Relaxed surfaces of IZnInO6 (P42nm)

Miller indices refer to the conventional cell with roughly a = 4.7 Å, c = 9.4 Å. A slab's termination, or an adsorbate's site, needn't be the most stable one. Unless it was free, the lattice is the bulk crystal's, which may come from another functional.

A (110) slab (8 I, 8 In, 48 O and 8 Zn atoms), relaxed in r2SCAN+rVV10:
72
Lattice="6.678 0 0 0 9.3569 0 0 0 28.1232" pbc="T T F"
O 0 0.063 7.175
O 3.339 3.246 7.786
O 3.339 6.112 7.779
I 0 0.02 8.932
O 1.377 4.645 8.904
O 5.301 4.645 8.904
I 3.339 4.697 8.918
O 1.314 7.933 9.004
O 5.364 7.933 9.004
O 1.257 1.481 9.091
O 5.421 1.481 9.091
In 0 6.238 9.087
In 3.339 1.651 9.235
Zn 0 3.132 9.16
Zn 3.339 7.68 9.184
O 3.339 6.043 10.29
O 3.339 3.414 10.361
O 3.339 9.294 10.481
O 0 9.297 10.866
O 0 3.296 11.153
O 0 6.089 11.192
In 0 1.501 12.338
Zn 0 7.811 12.342
O 2.117 1.423 12.351
O 4.561 1.423 12.351
Zn 3.339 3.139 12.404
O 1.874 4.639 12.446
O 4.804 4.639 12.446
I 0 4.672 12.443
In 3.339 6.194 12.378
O 2.062 7.96 12.381
O 4.616 7.96 12.381
I 3.339 9.346 12.392
O 0 6.127 13.636
O 0 3.244 13.679
O 0 9.327 13.849
O 3.339 9.327 14.274
O 3.339 3.244 14.444
O 3.339 6.127 14.487
Zn 0 3.139 15.719
O 1.465 4.639 15.677
O 5.213 4.639 15.677
I 3.339 4.672 15.68
In 0 6.194 15.745
O 1.277 7.96 15.742
O 5.401 7.96 15.742
I 0 9.346 15.731
O 1.222 1.423 15.772
O 5.456 1.423 15.772
In 3.339 1.501 15.785
Zn 3.339 7.811 15.781
O 3.339 6.089 16.932
O 3.339 3.296 16.97
O 3.339 9.297 17.257
O 0 9.294 17.642
O 0 3.414 17.762
O 0 6.043 17.833
In 0 1.651 18.888
Zn 0 7.68 18.939
O 2.082 1.481 19.032
O 4.596 1.481 19.032
Zn 3.339 3.132 18.963
In 3.339 6.238 19.036
O 2.025 7.933 19.12
O 4.653 7.933 19.12
I 3.339 0.02 19.191
O 1.962 4.645 19.22
O 4.716 4.645 19.22
I 0 4.697 19.205
O 0 3.246 20.337
O 0 6.112 20.344
O 3.339 0.063 20.949

A (110) slab (12 I, 12 In, 72 O and 12 Zn atoms), relaxed in r2SCAN+rVV10 with the first 36 atoms held:
108
Lattice="6.678 0 0 0 9.3569 0 0 0 34.8012" pbc="T T F"
O 3.339 9.323 14.275
O 3.339 3.287 14.454
O 3.339 6.112 14.506
I 0 0 15.731
O 1.225 1.433 15.731
O 5.453 1.433 15.731
In 3.339 1.535 15.731
Zn 0 3.131 15.731
O 1.456 4.645 15.731
O 5.222 4.645 15.731
I 3.339 4.678 15.731
In 0 6.213 15.731
Zn 3.339 7.809 15.731
O 1.277 7.965 15.731
O 5.401 7.965 15.731
O 3.339 3.287 17.008
O 3.339 6.112 16.956
O 3.339 9.323 17.187
O 0 9.323 17.614
O 0 3.287 17.793
O 0 6.112 17.845
I 3.339 0 19.07
O 2.114 1.433 19.07
O 4.564 1.433 19.07
In 0 1.535 19.07
Zn 3.339 3.131 19.07
O 1.883 4.645 19.07
O 4.795 4.645 19.07
I 0 4.678 19.07
In 3.339 6.213 19.07
Zn 0 7.809 19.07
O 2.062 7.965 19.07
O 4.616 7.965 19.07
O 0 3.287 20.347
O 0 6.112 20.295
O 0 9.323 20.526
O 0 0.063 7.178
O 3.339 3.251 7.788
O 3.339 6.117 7.784
I 0 0.022 8.935
O 1.377 4.647 8.907
O 5.301 4.647 8.907
I 3.339 4.701 8.922
O 1.314 7.936 9.008
O 5.364 7.936 9.008
O 1.258 1.484 9.092
O 5.42 1.484 9.092
In 0 6.24 9.088
In 3.339 1.654 9.233
Zn 0 3.134 9.162
Zn 3.339 7.68 9.19
O 3.339 6.044 10.297
O 3.339 3.415 10.361
O 3.339 9.299 10.483
O 0 9.303 10.87
O 0 3.292 11.157
O 0 6.09 11.191
Zn 0 7.814 12.344
O 2.119 1.427 12.36
O 4.559 1.427 12.36
In 0 1.502 12.353
Zn 3.339 3.145 12.403
O 1.874 4.64 12.445
O 4.804 4.64 12.445
I 0 4.672 12.44
In 3.339 6.192 12.391
O 2.064 7.959 12.383
O 4.614 7.959 12.383
I 3.339 9.346 12.392
O 0 6.127 13.632
O 0 3.257 13.685
O 0 9.32 13.84
O 3.339 9.32 20.961
O 3.339 3.257 21.116
O 3.339 6.127 21.169
O 1.22 1.427 22.441
O 5.458 1.427 22.441
In 3.339 1.502 22.448
Zn 0 3.145 22.398
O 1.465 4.64 22.357
O 5.213 4.64 22.357
I 3.339 4.672 22.361
In 0 6.192 22.41
O 1.275 7.959 22.418
O 5.403 7.959 22.418
I 0 9.346 22.41
Zn 3.339 7.814 22.458
O 3.339 3.292 23.645
O 3.339 6.09 23.611
O 3.339 9.303 23.931
O 0 9.299 24.318
O 0 3.415 24.44
O 0 6.044 24.504
In 0 1.654 25.569
Zn 3.339 3.134 25.639
Zn 0 7.68 25.612
O 2.081 1.484 25.71
O 4.597 1.484 25.71
In 3.339 6.24 25.714
O 2.025 7.936 25.793
O 4.653 7.936 25.793
I 3.339 0.022 25.866
O 1.962 4.647 25.895
O 4.716 4.647 25.895
I 0 4.701 25.879
O 0 3.251 27.013
O 0 6.117 27.017
O 3.339 0.063 27.623
